Relaxed surfaces of Nb6Fe11Zr2 (P-6m2)

Miller indices refer to the conventional cell with roughly a = 4.9 Å, c = 13.1 Å. A slab's termination, or an adsorbate's site, needn't be the most stable one. Unless it was free, the lattice is the bulk crystal's, which may come from another functional.

A (0001) slab (11 Fe, 6 Nb and 2 Zr atoms, net moment 23.4 μB), relaxed in r2SCAN with the first 7 atoms held:
19
Lattice="4.9494 0 0 -2.4747 4.2863 0 0 0 26.5429" pbc="T T F"
Nb 2.475 1.429 11.462
Fe 0 2.858 12.009
Zr 0 0 12.449
Fe 2.475 0.01 14.035
Fe 1.246 2.138 14.035
Fe 3.704 2.138 14.035
Nb 0 0 15.322
Zr 0 0 7.578
Fe 0 2.858 7.94
Nb 2.475 1.429 8.64
Fe 0 1.421 9.974
Fe -1.244 3.576 9.974
Fe 1.244 3.576 9.974
Nb 2.475 1.429 16.479
Nb 0 2.858 16.51
Nb 0 0 17.879
Fe 2.475 0.003 18.913
Fe 1.24 2.142 18.913
Fe 3.71 2.142 18.913

A (0001) slab (11 Fe, 6 Nb and 2 Zr atoms, net moment 21.3 μB), relaxed in r2SCAN with the first 7 atoms held:
19
Lattice="4.9494 0 0 -2.4747 4.2863 0 0 0 26.9127" pbc="T T F"
Zr 0 0 11.59
Fe 0 2.858 12.03
Nb 2.475 1.429 12.577
Fe 0 1.423 14.065
Fe -1.242 3.575 14.065
Fe 1.242 3.575 14.065
Nb 2.475 1.429 15.552
Nb 2.475 1.429 7.726
Nb 0 2.858 7.697
Nb 0 0 8.544
Fe 2.475 0.004 10.025
Fe 1.241 2.141 10.025
Fe 3.708 2.141 10.025
Fe 0 2.858 16.108
Zr 0 0 16.541
Fe 2.475 0.017 18.132
Fe 1.252 2.135 18.132
Fe 3.697 2.135 18.132
Nb 0 0 19.354

A (10-10) slab (33 Fe, 18 Nb and 6 Zr atoms, net moment 69.3 μB), relaxed in r2SCAN with the first 19 atoms held:
57
Lattice="4.9494 0 0 0 13.1293 0 0 0 26.445" pbc="T T F"
Nb 2.475 1.217 11.796
Fe 0 2.504 11.786
Zr 2.475 4.09 11.796
Zr 2.475 9.039 11.796
Fe 0 10.625 11.786
Nb 2.475 11.913 11.796
Fe 1.242 6.565 12.508
Fe 3.707 6.565 12.508
Nb 0 0 13.225
Fe 0 4.53 13.225
Fe 0 8.599 13.225
Fe 1.246 2.504 13.944
Fe 3.704 2.504 13.944
Fe 1.246 10.625 13.944
Fe 3.704 10.625 13.944
Nb 2.475 0 14.653
Nb 2.475 5.077 14.653
Fe 0 6.565 14.659
Nb 2.475 8.052 14.653
Zr 0 4.161 7.5
Zr 0 8.968 7.5
Nb 0 1.236 7.622
Fe 2.475 2.518 7.574
Fe 2.475 10.611 7.574
Nb 0 11.893 7.622
Fe 1.202 6.565 8.322
Fe 3.747 6.565 8.322
Nb 2.475 0 8.784
Fe 2.475 4.546 8.934
Fe 2.475 8.583 8.934
Fe 1.219 2.506 9.654
Fe 3.73 2.506 9.654
Fe 1.219 10.623 9.654
Fe 3.73 10.623 9.654
Nb 0 0 10.354
Nb 0 5.055 10.388
Fe 2.475 6.565 10.403
Nb 0 8.074 10.388
Nb 0 1.233 16.083
Fe 2.475 2.517 16.087
Zr 0 4.101 16.08
Zr 0 9.028 16.08
Fe 2.475 10.613 16.087
Nb 0 11.897 16.083
Fe 1.256 6.565 16.756
Fe 3.693 6.565 16.756
Nb 2.475 0 17.519
Fe 2.475 4.535 17.584
Fe 2.475 8.594 17.584
Fe 1.223 2.5 18.243
Fe 3.726 2.5 18.243
Fe 1.223 10.629 18.243
Fe 3.726 10.629 18.243
Nb 0 0 18.76
Nb 0 5.222 18.8
Nb 0 7.908 18.8
Fe 2.475 6.565 19.049

A (10-11) slab (33 Fe, 18 Nb and 6 Zr atoms, net moment 68.1 μB), relaxed in r2SCAN with the first 19 atoms held:
57
Lattice="4.9494 0 0 2.4747 13.8112 0 0 0 25.8683" pbc="T T F"
Fe 4.949 2.533 11.625
Fe 1.242 4.689 11.575
Fe 3.707 4.689 11.575
Nb 4.949 11.594 11.577
Fe 1.246 0.383 11.68
Fe 3.704 0.383 11.68
Zr 2.475 7.262 11.666
Fe 4.949 8.773 12.149
Nb 2.475 9.994 12.558
Fe 4.949 6.401 12.888
Nb 2.475 2.609 13.153
Nb 2.475 12.307 13.313
Fe 4.949 4.022 13.62
Fe 4.949 13.534 13.703
Nb 2.475 5.438 14.076
Zr 4.949 1.228 14.205
Fe 3.704 8.104 14.2
Fe 6.195 8.104 14.2
Nb 4.949 10.707 14.294
Fe 2.475 3.844 7.594
Fe 1.213 6.034 7.623
Fe 3.737 6.034 7.623
Zr 4.949 8.628 7.564
Fe 1.254 1.711 7.658
Fe 3.695 1.711 7.658
Nb 2.475 13.066 7.725
Fe 2.475 10.158 8.053
Nb 4.949 11.277 8.523
Fe 2.475 7.768 8.801
Nb 4.949 3.918 8.94
Nb 4.949 13.585 9.285
Fe 4.949 1.051 9.632
Fe 2.475 5.35 9.562
Nb 4.949 6.787 10.005
Zr 2.475 2.566 10.148
Fe 3.726 9.425 10.115
Fe 6.173 9.425 10.115
Nb 2.475 12.012 10.221
Fe 1.24 3.352 15.635
Fe 3.709 3.352 15.635
Fe 2.475 1.201 15.727
Zr 4.949 5.948 15.696
Nb 2.475 10.258 15.673
Fe 3.708 12.862 15.772
Fe 6.191 12.862 15.772
Fe 2.475 7.412 16.229
Nb 4.949 8.716 16.613
Fe 2.475 5.011 17.018
Nb 4.949 1.215 17.142
Nb 4.949 11.049 17.364
Fe 2.475 2.644 17.745
Fe 2.475 12.243 17.814
Nb 4.949 4.039 17.957
Fe 1.219 6.693 18.229
Fe 3.73 6.693 18.229
Nb 2.475 9.225 18.173
Zr 4.949 13.737 18.279

A (10-12) slab (33 Fe, 18 Nb and 6 Zr atoms, net moment 69.5 μB), relaxed in r2SCAN with the first 22 atoms held:
57
Lattice="4.9494 0 0 0 15.6802 0 0 0 25.5486" pbc="T T F"
Zr 2.475 5.225 10.862
Fe 2.475 13.095 10.871
Nb 2.475 0.345 11.089
Fe 0 6.559 11.722
Zr 0 14.418 11.746
Fe 0 4.076 11.818
Fe 0 1.588 11.907
Nb 0 9.431 11.902
Nb 2.475 7.631 12.434
Nb 2.475 2.837 12.716
Fe 1.229 11.916 12.677
Fe 3.72 11.916 12.677
Fe 2.475 14.006 13.183
Fe 1.246 5.379 13.528
Fe 3.704 5.379 13.528
Fe 1.233 0.421 13.695
Fe 3.717 0.421 13.695
Nb 2.475 9.669 13.764
Nb 0 7.869 14.295
Zr 0 2.882 14.451
Fe 0 10.752 14.46
Nb 0 13.682 14.678
Nb 0 3.001 7.866
Zr 2.475 1.06 8.166
Fe 2.475 6.445 8.23
Fe 2.475 3.986 8.32
Fe 2.475 9.062 8.286
Nb 2.475 11.909 8.552
Nb 0 9.768 8.889
Nb 0 5.257 9.145
Fe 1.251 14.297 9.136
Fe 3.698 14.297 9.136
Fe 0 0.675 9.514
Fe 1.243 7.702 9.937
Fe 3.706 7.702 9.937
Fe 1.259 2.756 10.131
Fe 3.69 2.756 10.131
Nb 0 11.96 10.167
Nb 2.475 10.232 10.698
Fe 2.475 4.204 15.283
Fe 2.475 1.738 15.374
Nb 2.475 7.047 15.504
Zr 2.475 12.037 15.459
Fe 2.475 14.932 15.486
Nb 0 5.308 16.031
Fe 1.236 9.554 16.238
Fe 3.713 9.554 16.238
Nb 0 0.526 16.256
Fe 0 11.722 16.772
Fe 1.234 2.95 17.065
Fe 3.716 2.95 17.065
Fe 1.19 13.892 17.233
Fe 3.759 13.892 17.233
Nb 0 7.459 17.307
Nb 2.475 5.329 17.669
Zr 2.475 0.583 17.925
Fe 2.475 8.107 17.91

A (10-13) slab (44 Fe, 24 Nb and 8 Zr atoms, net moment 92.5 μB), relaxed in r2SCAN with the first 29 atoms held:
76
Lattice="4.9494 0 0 2.4747 18.3774 0 0 0 26.9283" pbc="T T F"
Zr 2.475 3.459 11.293
Fe 3.704 12.665 11.317
Fe 6.195 12.665 11.317
Fe 2.475 18.065 11.607
Nb 4.949 10.249 11.944
Fe 4.949 2.144 12.006
Nb 2.475 8.38 12.114
Fe 4.949 14.616 12.221
Fe 4.949 4.599 12.396
Nb 2.475 0.754 12.644
Fe 2.475 11.175 12.838
Nb 4.949 7.38 13.134
Fe 3.707 16.571 13.132
Fe 6.191 16.571 13.132
Nb 2.475 5.512 13.304
Nb 2.475 14.007 13.624
Fe 1.246 3.089 13.938
Fe 3.704 3.089 13.938
Zr 4.949 12.302 13.955
Zr 4.949 0.459 14.355
Fe 3.72 9.666 14.379
Fe 6.178 9.666 14.379
Fe 4.949 15.066 14.669
Nb 2.475 7.25 15.006
Fe 4.949 17.523 15.068
Nb 4.949 5.381 15.176
Fe 2.475 11.617 15.284
Fe 2.475 1.599 15.458
Nb 2.475 16.132 15.706
Zr 4.949 18.324 7.848
Nb 4.949 2.018 7.884
Fe 1.242 9.207 7.985
Fe 3.707 9.207 7.985
Zr 4.949 6.474 8.21
Fe 3.724 15.667 8.379
Fe 6.175 15.667 8.379
Fe 2.475 2.621 8.481
Fe 2.475 5.027 8.912
Nb 2.475 12.992 8.879
Fe 2.475 17.648 9.084
Nb 4.949 11.417 9.153
Fe 2.475 7.552 9.286
Nb 4.949 3.817 9.67
Fe 4.949 14.12 9.759
Fe 1.251 1.164 10.095
Fe 3.698 1.164 10.095
Nb 2.475 10.423 10.094
Nb 4.949 8.485 10.215
Nb 4.949 17.009 10.559
Fe 1.238 6.088 10.857
Fe 3.711 6.088 10.857
Zr 2.475 15.273 10.874
Fe 4.949 8.173 15.92
Nb 2.475 4.345 16.21
Fe 3.714 13.595 16.176
Fe 6.185 13.595 16.176
Nb 4.949 2.544 16.357
Nb 4.949 10.939 16.62
Fe 1.225 0.071 16.971
Fe 3.725 0.071 16.971
Zr 2.475 9.217 17.132
Fe 1.238 6.63 17.41
Fe 3.712 6.63 17.41
Zr 4.949 15.897 17.498
Fe 2.475 12.081 17.705
Nb 2.475 2.348 18.141
Nb 4.949 4.364 18.142
Fe 2.475 14.553 18.144
Fe 4.949 8.614 18.368
Nb 4.949 13.052 18.51
Fe 2.475 17.016 18.551
Fe 2.475 5.104 18.869
Nb 4.949 1.311 19.048
Fe 3.766 10.665 19.146
Fe 6.133 10.665 19.146
Nb 4.949 18.241 19.32

A (10-14) slab (44 Fe, 24 Nb and 8 Zr atoms, net moment 95 μB), relaxed in r2SCAN with the first 28 atoms held:
76
Lattice="4.9494 0 0 0 21.5948 0 0 0 25.3006" pbc="T T F"
Nb 0 7.243 11.19
Nb 2.475 9.117 11.287
Fe 0 19.91 11.29
Fe 2.475 16.409 11.409
Zr 2.475 2.092 11.514
Fe 1.229 4.755 11.474
Fe 3.72 4.755 11.474
Fe 0 12.915 11.532
Fe 0 0.691 12.034
Nb 2.475 20.819 12.468
Fe 1.233 18.215 12.589
Fe 3.717 18.215 12.589
Nb 0 15.607 12.712
Fe 0 3.065 12.768
Fe 1.246 11.202 12.844
Fe 3.704 11.202 12.844
Zr 2.475 13.872 12.797
Nb 2.475 6.848 13.025
Nb 0 8.722 13.122
Nb 2.475 3.84 13.796
Nb 0 5.714 13.893
Fe 2.475 16.507 13.896
Fe 0 13.005 14.015
Fe 1.246 1.352 14.08
Fe 3.704 1.352 14.08
Fe 2.475 9.512 14.138
Zr 0 20.284 14.12
Fe 2.475 18.882 14.64
Zr 2.475 20.723 7.606
Fe 1.25 18.012 7.746
Fe 3.699 18.012 7.746
Fe 0 9.989 7.767
Nb 0 1.153 7.944
Nb 0 15.358 7.907
Nb 2.475 13.656 7.987
Nb 2.475 10.563 8.479
Fe 2.475 1.681 8.631
Fe 0 19.857 8.737
Nb 0 12.641 8.791
Zr 0 5.546 8.876
Fe 1.215 8.182 8.917
Fe 3.734 8.182 8.917
Fe 2.475 16.249 8.89
Fe 2.475 4.013 9.383
Nb 0 2.687 9.963
Fe 1.253 21.587 10.003
Fe 3.697 21.587 10.003
Fe 2.475 6.441 10.137
Nb 2.475 19.015 10.099
Zr 0 17.257 10.167
Fe 1.231 14.623 10.264
Fe 3.718 14.623 10.264
Nb 0 10.311 10.382
Nb 2.475 12.087 10.506
Nb 0 17.398 15.064
Fe 1.241 14.836 15.167
Fe 3.709 14.836 15.167
Nb 2.475 12.145 15.255
Fe 1.239 7.759 15.415
Fe 3.71 7.759 15.415
Fe 2.475 21.3 15.44
Nb 0 3.378 15.549
Zr 0 10.365 15.513
Nb 2.475 5.384 15.83
Nb 2.475 2.262 16.315
Nb 0 0.585 16.41
Fe 0 13.1 16.489
Fe 0 5.994 16.625
Fe 2.475 9.586 16.633
Fe 1.227 19.564 16.599
Fe 3.723 19.564 16.599
Zr 2.475 16.932 16.748
Fe 0 15.49 17.174
Nb 2.475 13.968 17.359
Fe 1.292 11.504 17.718
Fe 3.658 11.504 17.718

A (11-20) slab (55 Fe, 30 Nb and 10 Zr atoms, net moment 115.4 μB), relaxed in r2SCAN with the first 38 atoms held:
95
Lattice="8.5726 0 0 0 13.1293 0 0 0 26.1444" pbc="T T F"
Fe 2.138 2.504 11.204
Fe 6.425 2.504 11.22
Fe 3.575 6.565 11.207
Fe 7.861 6.565 11.217
Fe 2.138 10.625 11.204
Fe 6.425 10.625 11.22
Nb 2.858 0 12.449
Nb 5.715 0 12.449
Nb 0 1.217 12.449
Fe 4.296 2.504 12.449
Zr 0 4.09 12.449
Fe 2.858 4.53 12.449
Nb 5.715 5.077 12.449
Fe 1.423 6.565 12.449
Nb 5.715 8.052 12.449
Fe 2.858 8.599 12.449
Zr 0 9.039 12.449
Fe 4.296 10.625 12.449
Nb 0 11.913 12.449
Fe 2.138 2.504 13.695
Fe 6.425 2.504 13.678
Fe 3.575 6.565 13.691
Fe 7.861 6.565 13.682
Fe 2.138 10.625 13.695
Fe 6.425 10.625 13.678
Nb 1.429 0 14.924
Nb 7.144 0 14.924
Nb 4.286 1.217 14.924
Fe 0.01 2.504 14.924
Zr 4.286 4.09 14.924
Fe 7.144 4.53 14.924
Nb 1.429 5.077 14.924
Fe 5.71 6.565 14.924
Nb 1.429 8.052 14.924
Fe 7.144 8.599 14.924
Zr 4.286 9.039 14.924
Fe 0.01 10.625 14.924
Nb 4.286 11.913 14.924
Fe 4.315 2.508 7.526
Zr 8.544 4.162 7.499
Zr 8.544 8.967 7.499
Fe 4.315 10.621 7.526
Nb 2.909 0 7.594
Nb 5.703 0 7.598
Nb 0.02 1.172 7.614
Fe 2.875 4.52 7.573
Fe 2.875 8.609 7.573
Nb 0.02 11.957 7.614
Nb 5.65 5.103 7.658
Fe 1.48 6.565 7.741
Nb 5.65 8.026 7.658
Fe 6.439 2.517 8.64
Fe 7.822 6.565 8.629
Fe 6.439 10.613 8.64
Fe 2.123 2.486 8.692
Fe 3.624 6.565 8.714
Fe 2.123 10.643 8.692
Nb 1.47 0 9.969
Nb 7.11 0 9.957
Nb 4.294 1.243 9.96
Fe 0.01 2.513 9.956
Zr 4.258 4.099 10.022
Fe 7.152 4.532 9.958
Nb 1.407 5.075 9.98
Fe 5.723 6.565 10.02
Nb 1.407 8.054 9.98
Fe 7.152 8.597 9.958
Zr 4.258 9.031 10.022
Fe 0.01 10.617 9.956
Nb 4.294 11.886 9.96
Fe 3.543 6.565 16.147
Fe 2.147 2.519 16.159
Fe 6.435 2.489 16.192
Fe 7.873 6.565 16.205
Fe 2.147 10.61 16.159
Fe 6.435 10.64 16.192
Nb 0.006 1.215 17.324
Nb 5.686 5.005 17.334
Nb 5.686 8.125 17.334
Nb 0.006 11.914 17.324
Nb 2.858 0 17.391
Nb 5.729 0 17.391
Fe 4.305 2.448 17.409
Zr 0.052 4.106 17.436
Fe 2.9 4.515 17.431
Fe 1.439 6.565 17.403
Fe 2.9 8.614 17.431
Zr 0.052 9.023 17.436
Fe 4.305 10.681 17.409
Fe 3.824 6.565 18.549
Fe 2.201 2.369 18.565
Fe 6.407 2.598 18.559
Fe 7.436 6.565 18.557
Fe 6.407 10.531 18.559
Fe 2.201 10.76 18.565

A (11-23) slab (55 Fe, 30 Nb and 10 Zr atoms, net moment 113.7 μB), relaxed in r2SCAN with the first 37 atoms held:
95
Lattice="8.5726 0 0 4.2863 15.0829 0 0 0 25.4479" pbc="T T F"
Fe 2.138 6.2 10.738
Fe 6.425 6.208 10.724
Zr 4.286 13.771 10.746
Fe 7.144 3.831 10.811
Fe 7.861 1.449 10.891
Fe 3.575 1.453 10.883
Nb 2.858 8.992 10.887
Nb 5.715 8.992 10.887
Zr 4.286 4.214 11.027
Fe 6.425 11.777 11.049
Fe 10.711 11.785 11.035
Fe 7.144 14.154 10.962
Nb 10.001 14.63 11.231
Nb 8.573 10.052 11.485
Fe 8.582 5.595 11.808
Fe 1.423 0.842 11.964
Fe 4.296 11.172 12.119
Nb 4.286 6.715 12.442
Nb 5.715 2.137 12.696
Fe 2.138 4.99 12.878
Fe 6.425 4.982 12.893
Zr 8.573 12.553 12.9
Fe 3.575 0.231 13.045
Fe 7.861 0.235 13.037
Fe 2.858 2.613 12.965
Nb 7.144 7.774 13.041
Nb 10.001 7.774 13.041
Fe 11.43 12.936 13.117
Zr 8.573 2.996 13.182
Fe 6.425 10.567 13.189
Fe 10.711 10.559 13.203
Nb 5.715 13.412 13.386
Nb 4.286 8.833 13.64
Fe 4.296 4.377 13.962
Fe 9.996 14.707 14.118
Fe 8.582 9.954 14.273
Nb 8.573 5.497 14.596
Fe 8.569 8.258 7.636
Fe 1.451 3.158 7.794
Fe 4.331 13.693 7.922
Nb 4.366 8.942 8.24
Nb 5.679 4.637 8.562
Fe 6.472 7.415 8.593
Fe 2.135 7.495 8.636
Zr 8.578 14.992 8.563
Fe 3.536 2.644 8.748
Fe 2.859 4.996 8.67
Fe 7.146 0.284 8.834
Fe 7.855 2.723 8.75
Zr 8.625 5.482 8.758
Nb 7.118 10.249 8.812
Nb 10.029 10.265 8.865
Fe 6.428 13.047 8.908
Fe 10.743 13.036 8.912
Nb 1.384 0.812 9.144
Nb 4.296 11.214 9.327
Fe 4.302 6.801 9.619
Fe 5.712 2.048 9.777
Fe 8.581 12.407 9.9
Nb 8.568 7.918 10.288
Nb 1.41 3.412 10.566
Nb 1.407 0.909 14.831
Fe 6.425 3.753 15.036
Zr 4.262 11.345 14.988
Fe 7.155 1.391 15.14
Fe 2.129 3.739 15.057
Nb 2.858 6.528 15.2
Nb 5.738 6.529 15.178
Fe 7.832 14.105 15.161
Fe 12.186 14.103 15.209
Zr 4.277 1.808 15.337
Fe 10.711 9.338 15.34
Fe 7.158 11.705 15.284
Fe 6.437 9.327 15.353
Nb 9.97 12.142 15.523
Nb 8.555 7.602 15.893
Fe 8.565 3.131 16.189
Fe 5.709 13.488 16.324
Fe 4.313 8.75 16.406
Nb 4.302 4.38 16.735
Nb 10.039 14.697 16.805
Fe 2.121 2.465 17.127
Fe 2.899 0.161 17.236
Fe 6.388 2.392 17.216
Nb 7.131 5.165 17.231
Nb 10.042 5.203 17.183
Zr 8.606 10.066 17.27
Fe 11.447 10.522 17.332
Fe 7.935 12.853 17.264
Fe 12.09 12.903 17.331
Fe 10.767 8.023 17.371
Nb 5.68 10.918 17.441
Zr 8.622 0.571 17.514
Fe 6.433 8.128 17.454
Nb 4.413 6.563 17.838

A (20-21) slab (55 Fe, 30 Nb and 10 Zr atoms, net moment 115.3 μB), relaxed in r2SCAN with the first 35 atoms held:
95
Lattice="4.9494 0 0 2.4747 26.6061 0 0 0 26.1219" pbc="T T F"
Zr 2.475 8.23 11.73
Nb 2.475 25.685 11.684
Nb 4.949 17.508 11.797
Fe 1.242 5.674 12.034
Fe 3.707 5.674 12.034
Fe 4.949 9.798 11.976
Fe 2.475 18.975 12.042
Fe 3.72 23.098 11.991
Fe 6.178 23.098 11.991
Nb 2.475 11.067 12.193
Nb 4.949 20.445 12.276
Fe 4.949 3.55 12.414
Nb 2.475 13.468 12.585
Fe 1.246 1.435 12.797
Fe 3.704 1.435 12.797
Fe 4.949 14.74 12.783
Zr 2.475 16.304 13.048
Fe 4.949 7.566 13.07
Nb 4.949 25.455 13.094
Nb 4.949 12.037 13.799
Zr 2.475 21.188 13.845
Nb 2.475 3.86 13.912
Fe 1.246 9.45 14.106
Fe 3.704 9.45 14.106
Fe 3.707 18.631 14.149
Fe 6.191 18.631 14.149
Fe 4.949 22.755 14.092
Fe 4.949 5.327 14.157
Nb 2.475 24.024 14.308
Nb 2.475 6.796 14.392
Fe 4.949 16.508 14.529
Nb 2.475 26.426 14.7
Fe 2.475 1.092 14.898
Fe 3.704 14.392 14.913
Fe 6.195 14.392 14.913
Zr 4.949 8.939 7.523
Fe 2.475 10.509 7.826
Fe 1.212 6.388 7.929
Fe 3.738 6.388 7.929
Nb 4.949 11.762 8.058
Fe 2.475 4.222 8.221
Nb 4.949 14.177 8.474
Fe 1.255 2.127 8.62
Fe 3.694 2.127 8.62
Fe 2.475 15.446 8.62
Fe 2.475 8.278 8.849
Zr 4.949 17.082 8.81
Nb 2.475 26.309 9.066
Nb 2.475 12.77 9.429
Nb 4.949 4.499 9.545
Zr 4.949 21.843 9.565
Fe 2.475 23.474 9.844
Fe 2.475 6.007 9.947
Fe 1.22 10.157 9.878
Fe 3.729 10.157 9.878
Fe 3.747 19.329 9.989
Fe 6.152 19.329 9.989
Nb 4.949 24.655 10.142
Nb 4.949 7.495 10.181
Fe 2.475 17.229 10.282
Nb 2.475 0.456 10.519
Fe 4.949 1.784 10.671
Fe 3.729 15.1 10.678
Fe 6.17 15.1 10.678
Fe 2.475 21.223 10.929
Zr 2.475 3.352 10.952
Nb 4.949 12.507 10.963
Zr 4.949 2.655 15.147
Nb 2.475 11.804 15.218
Fe 4.949 20.519 15.295
Zr 4.949 7.537 15.931
Nb 2.475 16.758 15.949
Nb 4.949 24.998 15.926
Fe 1.253 4.965 16.21
Fe 3.697 4.965 16.21
Fe 2.475 9.078 16.213
Fe 3.7 22.417 16.243
Fe 6.199 22.417 16.243
Fe 4.949 18.265 16.328
Nb 4.949 10.428 16.39
Nb 2.475 19.705 16.368
Fe 2.475 2.831 16.705
Nb 4.949 12.848 16.766
Fe 1.224 0.727 17.036
Fe 3.725 0.727 17.036
Fe 2.475 14.099 17.027
Nb 2.475 24.788 17.156
Fe 2.475 6.802 17.331
Zr 4.949 15.641 17.252
Nb 2.475 11.171 17.861
Nb 4.949 3.292 18.018
Fe 1.217 8.66 18.281
Fe 3.733 8.66 18.281
Nb 4.949 5.931 18.418
Fe 2.475 4.576 18.467
